Relaxed crystal structures

Li2TiO3 (C2/c), relaxed in HSE06:
{"group": "C2/c", "cell": {"a": 5.178, "b": 8.529, "c": 5.038, "beta": 112.65}, "sites": [["Li", "4e", 0, 0.243, 0.25], ["Li", "4e", 0, 0.9193, 0.25], ["Ti", "4e", 0, 0.5891, 0.25], ["O", "4c", 0.25, 0.25, 0], ["O", "8f", 0.2205, 0.4264, 0.5145]]}

LiAgTiO3 (C2/c), relaxed in HSE06:
{"group": "C2/c", "cell": {"a": 6.242, "b": 8.632, "c": 5.31, "beta": 116.22}, "sites": [["Li", "4e", 0, 0.2559, 0.25], ["Ag", "4e", 0, 0.9509, 0.25], ["Ti", "4e", 0, 0.5933, 0.25], ["O", "4c", 0.25, 0.25, 0], ["O", "8f", 0.1624, 0.4158, 0.5127]]}

Li2Pb2O3 (I213), relaxed in HSE06:
{"group": "I2_13", "cell": {"a": 7.713}, "sites": [["Li", "8a", -0.0193, -0.0193, -0.0193], ["Pb", "8a", 0.2706, 0.2706, 0.2706], ["O", "12b", 0.3698, 0, 0.25]]}

Li2TiO3 (R-3c), relaxed in HSE06:
{"group": "R-3c", "cell": {"a": 4.902, "c": 14.287}, "sites": [["Li", "12c", 0, 0, 0.1754], ["Ti", "6b", 0, 0, 0], ["O", "18e", 0.3615, 0, 0.25]]}

LiAgTiO3 (R3c), relaxed in HSE06:
{"group": "R3c", "cell": {"a": 5.382, "c": 15.786}, "sites": [["Li", "6a", 0, 0, 0.15], ["Ag", "6a", 0, 0, 0.2992], ["Ti", "6a", 0, 0, -0.0179], ["O", "18b", 0.4225, 0.0034, 0.2608]]}

LiCuTiO3 (R3c), relaxed in HSE06:
{"group": "R3c", "cell": {"a": 5.098, "c": 15.126}, "sites": [["Li", "6a", 0, 0, 0.15], ["Cu", "6a", 0, 0, 0.298], ["Ti", "6a", 0, 0, -0.025], ["O", "18b", 0.3796, -0.0005, 0.2471]]}

Li2TiO3 (Immm), relaxed in HSE06:
{"group": "Immm", "cell": {"a": 2.911, "b": 8.932, "c": 3.927}, "sites": [["Li", "4g", 0, 0.3303, 0], ["Ti", "2a", 0, 0, 0], ["O", "2c", 0.5, 0.5, 0], ["O", "4h", 0, 0.3533, 0.5]]}

Li2BiAuO4 (I4/mcm), relaxed in HSE06:
{"group": "I4/mcm", "cell": {"a": 5.728, "c": 10.984}, "sites": [["Li", "4b", 0, 0.5, 0.25], ["Li", "4c", 0, 0, 0], ["Bi", "4a", 0, 0, 0.25], ["Au", "4d", 0, 0.5, 0], ["O", "16l", 0.1729, 0.6729, 0.1309]]}

Li5Ag3Ti4O12 (C2/m), relaxed in HSE06:
{"group": "C2/m", "cell": {"a": 5.155, "b": 8.882, "c": 10.981, "beta": 89.55}, "sites": [["Li", "2a", 0, 0, 0], ["Li", "4g", 0, 0.3423, 0], ["Li", "4i", 0.6716, 0, 0.2326], ["Ti", "8j", 0.669, 0.3324, 0.2152], ["Ag", "2c", 0, 0, 0.5], ["Ag", "4h", 0, 0.3327, 0.5], ["O", "4i", 0.3032, 0, 0.1156], ["O", "8j", 0.3533, 0.3173, 0.1194], ["O", "4i", 0.0293, 0, 0.3108], ["O", "8j", 0.9892, 0.3218, 0.3104]]}

Li5Au3Ti4O12 (C2/m), relaxed in HSE06:
{"group": "C2/m", "cell": {"a": 5.176, "b": 8.907, "c": 10.926, "beta": 89.46}, "sites": [["Li", "2a", 0, 0, 0], ["Li", "4g", 0, 0.3428, 0], ["Li", "4i", 0.673, 0, 0.2389], ["Ti", "8j", 0.6698, 0.3324, 0.2157], ["Au", "2c", 0, 0, 0.5], ["Au", "4h", 0, 0.3318, 0.5], ["O", "4i", 0.3012, 0, 0.1157], ["O", "8j", 0.3551, 0.3163, 0.1201], ["O", "4i", 0.0295, 0, 0.3118], ["O", "8j", 0.9896, 0.3226, 0.3112]]}

LiAgTiO3 (C2/m), relaxed in HSE06:
{"group": "C2/m", "cell": {"a": 5.185, "b": 8.937, "c": 17.256, "beta": 95.46}, "sites": [["Li", "2a", 0, 0, 0], ["Li", "4g", 0, 0.3426, 0], ["Li", "4i", 0.7236, 0, 0.1497], ["Li", "2d", 0, 0.5, 0.5], ["Ti", "8j", 0.7168, 0.3324, 0.1373], ["Ti", "4h", 0, 0.1669, 0.5], ["Ag", "4i", 0.1102, 0, 0.3191], ["Ag", "8j", 0.1091, 0.3327, 0.3192], ["O", "4i", 0.327, 0, 0.0737], ["O", "8j", 0.381, 0.3163, 0.0764], ["O", "4i", 0.099, 0, 0.1982], ["O", "8j", 0.0574, 0.3215, 0.198], ["O", "4i", 0.1177, 0, 0.4397], ["O", "8j", 0.1618, 0.3201, 0.4402]]}

Li2Ag3ReO6 (C2/m), relaxed in HSE06:
{"group": "C2/m", "cell": {"a": 5.281, "b": 9.068, "c": 6.447, "beta": 105.97}, "sites": [["Li", "4g", 0, 0.3333, 0], ["Re", "2a", 0, 0, 0], ["Ag", "2d", 0, 0.5, 0.5], ["Ag", "4h", 0, 0.168, 0.5], ["O", "4i", 0.349, 0, 0.1682], ["O", "8j", 0.4106, 0.3522, 0.1679]]}
